Relaxed crystal structures

CaLaO2(O2) (Cm), relaxed in r2SCAN+rVV10:
{"group": "Cm", "cell": {"a": 6.725, "b": 4.067, "c": 6.712, "beta": 99.11}, "sites": [["Ca", "2a", 0, 0, 0], ["La", "2a", 0.4058, 0, 0.4156], ["O", "2a", 0.0551, 0, 0.3572], ["O", "2a", 0.3542, 0, 0.0705], ["O", "2a", 0.6505, 0, 0.7766], ["O", "2a", 0.7898, 0, 0.6541]]}

CaLa2CoO6 (R-3), relaxed in r2SCAN+rVV10:
{"group": "R-3", "cell": {"a": 5.728, "c": 13.324}, "sites": [["Ca", "3a", 0, 0, 0], ["La", "6c", 0, 0, 0.2565], ["Co", "3b", 0, 0, 0.5], ["O", "18f", 0.038, 0.4371, 0.2469]]}

CaLa2CoO6 (P21/c), relaxed in r2SCAN+rVV10:
{"group": "P2_1/n", "cell": {"a": 5.59, "b": 5.689, "c": 7.962, "beta": 89.14}, "sites": [["Co", "2c", 0, 0.5, 0], ["Ca", "2b", 0.5, 0, 0], ["La", "4e", 0.9889, 0.0466, 0.2496], ["O", "4e", 0.0876, 0.4759, 0.2267], ["O", "4e", 0.7295, 0.3142, 0.0455], ["O", "4e", 0.181, 0.2274, 0.951]]}

CaLaFeSnO6 (Pc), relaxed in r2SCAN+rVV10:
{"group": "Pc", "cell": {"a": 5.533, "b": 5.638, "c": 9.615, "beta": 124.92}, "sites": [["Ca", "2a", 0, 0.2003, 0], ["La", "2a", 0.4775, 0.289, 0.4993], ["Fe", "2a", 0.2377, 0.2497, 0.7506], ["Sn", "2a", 0.7358, 0.2503, 0.2485], ["O", "2a", 0.0759, 0.0378, 0.2947], ["O", "2a", 0.3884, 0.4571, 0.2], ["O", "2a", 0.4804, 0.0425, 0.7046], ["O", "2a", 0.5789, 0.274, 0.9966], ["O", "2a", 0.906, 0.2213, 0.5021], ["O", "2a", 0.9917, 0.4526, 0.7983]]}

CaLaCr2O6 (Pmn21), relaxed in r2SCAN+rVV10:
{"group": "Pmn2_1", "cell": {"a": 7.494, "b": 5.426, "c": 5.408}, "sites": [["Ca", "2a", 0, 0.217, 0], ["La", "2a", 0, 0.7299, 0.4868], ["Cr", "4b", 0.2494, 0.2508, 0.4915], ["O", "2a", 0, 0.2593, 0.5617], ["O", "2a", 0, 0.7619, 0.9344], ["O", "4b", 0.2135, 0.4679, 0.2109], ["O", "4b", 0.2194, 0.9746, 0.2664]]}

CaLaCrVO6 (Pc), relaxed in r2SCAN+rVV10:
{"group": "Pc", "cell": {"a": 5.377, "b": 5.388, "c": 9.37, "beta": 124.67}, "sites": [["Ca", "2a", 0, 0.2145, 0], ["La", "2a", 0.4903, 0.2707, 0.4977], ["Cr", "2a", 0.7431, 0.2518, 0.2483], ["V", "2a", 0.2454, 0.2512, 0.7504], ["O", "2a", 0.0001, 0.4597, 0.7832], ["O", "2a", 0.0553, 0.0302, 0.2818], ["O", "2a", 0.4186, 0.4662, 0.2104], ["O", "2a", 0.4876, 0.0332, 0.7219], ["O", "2a", 0.5622, 0.2592, 0.9987], ["O", "2a", 0.9344, 0.2341, 0.5004]]}

CaLa2GeO6 (R-3), relaxed in r2SCAN+rVV10:
{"group": "R-3", "cell": {"a": 5.763, "c": 13.534}, "sites": [["Ca", "3a", 0, 0, 0], ["La", "6c", 0, 0, 0.2564], ["Ge", "3b", 0, 0, 0.5], ["O", "18f", 0.038, 0.4321, 0.2472]]}
